Relaxed structures: Fd-3m PrMg2(110) on Im-3m W(110)

1 cell of PrMg2(110) on 8 of W(110), with [1-10] along [001]; the film is strained by +2.8% and +2.8% in the plane and −1.7% along its normal. The learned potential PET-MAD placed the film on the substrate, for up to three pairs of terminations. DFT then relaxed up to 6 Å on each side of the interface, with the rest of the substrate held and the rest of the film rigid, and the same atoms of each slab alone.

The interface (16 Mg, 8 Pr and 48 W atoms), relaxed in r2SCAN+rVV10:
72
Lattice="3.6475 5.1584 0 -7.295 5.1584 0 0 0 38.4" pbc="T T F"
W -1.823 1.292 7.694
W 0.913 1.292 7.694
W -5.47 3.871 7.694
W -2.735 3.872 7.694
W 0.001 3.871 7.694
W 2.737 3.871 7.694
W -3.647 6.451 7.694
W -0.911 6.451 7.694
W 0.001 0.001 9.845
W -3.646 2.58 9.845
W -0.911 2.58 9.845
W 1.825 2.581 9.845
W -4.558 5.16 9.845
W -1.823 5.16 9.845
W 0.913 5.16 9.845
W -2.734 7.739 9.845
W -1.824 1.29 12.073
W 0.912 1.29 12.073
W -5.471 3.869 12.073
W -2.736 3.869 12.073
W 0 3.869 12.073
W 2.736 3.869 12.073
W -3.647 6.448 12.073
W -0.912 6.448 12.073
W -0.002 0.001 14.317
W -3.647 2.579 14.317
W -0.911 2.578 14.308
W -4.561 5.16 14.308
W -1.824 5.159 14.317
W 0.914 5.158 14.308
W -5.47 7.737 14.317
W -2.738 7.738 14.308
W 0.912 1.29 16.547
W -5.473 3.87 16.541
W -2.736 3.869 16.538
W 0.002 3.868 16.541
W 2.736 3.869 16.547
W -0.912 6.448 16.538
W -1.82 1.287 16.553
W -3.652 6.451 16.553
W -3.632 2.568 18.75
W -0.88 2.591 18.738
W -4.592 5.148 18.738
W 0.912 5.125 18.738
W -1.839 5.17 18.75
W -2.736 7.772 18.738
W -0.009 0.007 18.779
W -5.462 7.732 18.779
Mg -2.015 1.426 20.903
Mg -3.457 6.314 20.903
Mg 0.912 1.291 21.329
Mg 2.736 3.87 21.329
Pr -4.706 3.329 21.568
Pr -0.765 4.411 21.569
Mg -1.683 1.192 23.548
Mg -3.777 6.549 23.549
Pr 0.945 3.201 24.795
Mg -2.731 3.87 24.796
Pr -6.405 4.54 24.793
Mg -0.907 6.449 24.797
Mg -1.819 1.29 26.379
Mg -3.641 6.451 26.383
Mg -6.379 6.449 27.829
Mg -4.554 9.029 27.827
Pr -4.657 3.296 27.975
Pr -0.812 4.446 27.967
Mg -1.748 1.24 29.471
Mg -3.704 6.491 29.466
Pr 0.812 3.296 30.623
Pr -2.627 9.592 30.618
Mg -2.734 3.865 30.733
Mg -0.902 6.441 30.733

The strained slab of Fd-3m PrMg2(110) alone (16 Mg and 8 Pr atoms), relaxed in r2SCAN+rVV10:
24
Lattice="3.6475 5.1584 0 -7.295 5.1584 0 0 0 24" pbc="T T F"
Mg -2.014 1.433 6.869
Mg -3.455 6.31 6.869
Mg 0.914 1.291 8.208
Mg 2.737 3.871 8.209
Pr -4.587 3.246 8.445
Pr -0.883 4.497 8.447
Mg -1.807 1.282 9.807
Mg -3.659 6.461 9.808
Pr 0.912 3.229 11.217
Pr -6.374 4.515 11.218
Mg -2.732 3.872 11.364
Mg -0.908 6.453 11.364
Mg -1.818 1.293 12.803
Mg -3.64 6.454 12.806
Mg -6.377 6.452 14.252
Mg -4.552 9.032 14.25
Pr -4.656 3.299 14.398
Pr -0.811 4.449 14.391
Mg -1.747 1.243 15.895
Mg -3.703 6.494 15.889
Pr 0.813 3.299 17.046
Pr -6.273 4.437 17.041
Mg -2.733 3.868 17.156
Mg -0.9 6.444 17.157

The interface (16 Mg, 8 Pr and 48 W atoms), relaxed in r2SCAN+rVV10:
72
Lattice="3.6475 5.1584 0 -7.295 5.1584 0 0 0 38.4" pbc="T T F"
W -1.823 1.292 7.429
W 0.913 1.292 7.429
W -5.47 3.871 7.429
W -2.735 3.872 7.429
W 0.001 3.871 7.429
W 2.737 3.871 7.429
W -3.647 6.451 7.429
W -0.911 6.451 7.429
W 0.001 0.001 9.58
W -3.646 2.58 9.58
W -0.911 2.58 9.58
W 1.825 2.581 9.58
W -4.558 5.16 9.58
W -1.823 5.16 9.58
W 0.913 5.16 9.58
W -2.734 7.739 9.58
W -1.824 1.29 11.808
W 0.912 1.29 11.808
W -5.471 3.869 11.808
W -2.736 3.869 11.808
W 0 3.869 11.808
W 2.736 3.869 11.808
W -3.647 6.448 11.808
W -0.912 6.448 11.808
W -3.651 2.582 14.044
W -0.911 2.578 14.047
W 1.822 2.58 14.045
W -7.293 5.157 14.045
W -4.56 5.16 14.047
W -1.82 5.156 14.044
W 0.914 5.158 14.047
W -2.737 7.738 14.047
W -1.83 1.294 16.271
W 0.912 1.29 16.281
W -5.475 3.872 16.29
W -2.736 3.868 16.272
W 0.005 3.865 16.29
W 2.736 3.869 16.281
W -3.641 6.444 16.269
W -0.911 6.449 16.272
W -3.682 2.604 18.448
W -1.788 5.133 18.439
W -0.024 0.017 18.462
W -0.874 2.592 18.515
W -4.596 5.145 18.512
W 0.913 5.119 18.515
W -5.447 7.721 18.462
W -2.735 7.777 18.512
Mg -6.365 6.435 20.832
Mg -4.54 9.014 20.831
Pr -2.481 1.756 21.005
Pr -2.945 5.953 20.989
Mg -5.291 3.743 21.235
Mg -0.142 3.971 21.233
Mg -2.712 3.851 23.659
Pr 2.707 5.815 23.741
Mg -0.889 6.424 23.66
Pr -4.484 7.033 23.747
Mg 0.05 3.826 24.896
Mg -1.827 9.023 24.898
Mg -6.36 6.426 26.527
Mg -4.537 9.004 26.527
Pr -2.746 5.801 26.587
Pr 0.961 7.053 26.585
Mg 0.03 3.838 28.041
Mg -1.808 9.006 28.038
Pr 2.742 5.784 29.521
Pr -4.528 7.062 29.523
Mg -2.715 3.839 29.596
Mg -0.895 6.419 29.595
Mg 0.165 3.732 31.004
Mg -1.953 9.108 31.002

The strained slab of Fd-3m PrMg2(110) alone (16 Mg and 8 Pr atoms), relaxed in r2SCAN+rVV10:
24
Lattice="3.6475 5.1584 0 -7.295 5.1584 0 0 0 24" pbc="T T F"
Mg -6.359 6.426 6.869
Mg -4.535 9.005 6.869
Pr -2.804 5.847 6.983
Pr 1.028 7.005 6.985
Mg -0.041 3.893 8.094
Mg -1.733 8.959 8.092
Pr 2.727 5.806 9.698
Pr -4.501 7.046 9.699
Mg -2.712 3.848 9.761
Mg -0.888 6.426 9.762
Mg 0.035 3.84 11.172
Mg -1.81 9.012 11.171
Pr -2.744 5.802 12.747
Mg -6.358 6.426 12.688
Pr 0.963 7.054 12.745
Mg -4.535 9.005 12.688
Mg 0.032 3.839 14.202
Mg -1.806 9.007 14.199
Pr 2.744 5.785 15.681
Pr -4.526 7.063 15.684
Mg -2.713 3.84 15.756
Mg -0.893 6.42 15.756
Mg 0.167 3.733 17.165
Mg -1.951 9.109 17.163

The interface (16 Mg, 8 Pr and 48 W atoms), relaxed in r2SCAN+rVV10:
72
Lattice="3.6475 5.1584 0 -7.295 5.1584 0 0 0 38.4" pbc="T T F"
W -1.823 1.292 7.055
W 0.913 1.292 7.055
W -5.47 3.871 7.055
W -2.735 3.872 7.055
W 0.001 3.871 7.055
W 2.737 3.871 7.055
W -3.647 6.451 7.055
W -0.911 6.451 7.055
W 0.001 0.001 9.206
W -3.646 2.58 9.206
W -0.911 2.58 9.206
W 1.825 2.581 9.206
W -4.558 5.16 9.206
W -1.823 5.16 9.206
W 0.913 5.16 9.206
W -2.734 7.739 9.206
W -1.824 1.29 11.434
W 0.912 1.29 11.434
W -5.471 3.869 11.434
W -2.736 3.869 11.434
W 0 3.869 11.434
W 2.736 3.869 11.434
W -3.647 6.448 11.434
W -0.912 6.448 11.434
W -3.648 2.579 13.677
W -0.913 2.58 13.668
W -7.294 5.158 13.672
W -4.557 5.156 13.674
W -1.828 5.161 13.673
W 0.911 5.159 13.668
W -5.467 7.735 13.673
W -2.733 7.736 13.674
W -1.823 1.289 15.909
W -5.469 3.867 15.93
W -2.741 3.87 15.908
W -0.002 3.87 15.88
W -6.374 6.441 15.894
W -3.634 6.438 15.926
W -0.915 6.453 15.908
W -4.55 9.02 15.894
W -5.448 7.721 18.025
W -3.654 2.584 18.147
W -0.918 2.593 18.078
W -7.278 5.146 18.118
W -1.803 5.144 18.096
W 0.897 5.159 18.078
W -4.516 5.172 18.16
W -2.735 7.691 18.159
Mg -1.485 1.051 20.262
Mg -2.659 3.851 20.59
Mg -0.871 6.38 20.59
Pr 0.89 3.24 20.765
Pr -2.411 9.441 20.806
Mg -3.654 6.45 22.171
Mg 1.392 6.748 22.723
Mg 0.735 1.4 23.806
Mg 2.569 3.993 23.807
Pr -1.123 4.659 23.88
Pr -1.119 8.524 23.947
Mg -3.852 6.587 25.425
Mg 1.621 6.589 25.429
Mg -2.924 3.988 26.917
Mg -1.093 6.579 26.919
Pr -2.901 9.784 26.958
Pr 0.632 3.414 27.064
Mg -3.787 6.54 28.404
Mg 1.615 6.586 28.575
Pr -1.043 4.593 29.805
Mg 0.813 1.363 29.915
Mg 2.619 3.925 29.915
Pr -1.149 8.541 29.867
Mg -3.626 6.418 31.333

The strained slab of Fd-3m PrMg2(110) alone (16 Mg and 8 Pr atoms), relaxed in r2SCAN+rVV10:
24
Lattice="3.6475 5.1584 0 -7.295 5.1584 0 0 0 25.6" pbc="T T F"
Mg 1.863 6.415 6.917
Mg -2.821 3.915 8.298
Mg -0.986 6.508 8.297
Pr 0.743 3.339 8.388
Pr -2.81 9.721 8.542
Mg -3.756 6.521 9.689
Mg 1.763 6.489 9.839
Pr -0.961 4.55 11.22
Pr -1.031 8.463 11.241
Mg 0.833 1.377 11.334
Mg 2.626 3.912 11.335
Mg -1.921 1.361 12.791
Mg -3.747 6.517 12.788
Mg -2.819 3.918 14.28
Pr -6.443 4.556 14.32
Mg -0.988 6.509 14.282
Pr 0.738 3.344 14.427
Mg -3.682 6.47 15.766
Mg 1.72 6.516 15.937
Pr -0.938 4.523 17.168
Pr -1.043 8.47 17.23
Mg 2.724 3.854 17.277
Mg -6.377 6.451 17.277
Mg -3.52 6.348 18.695
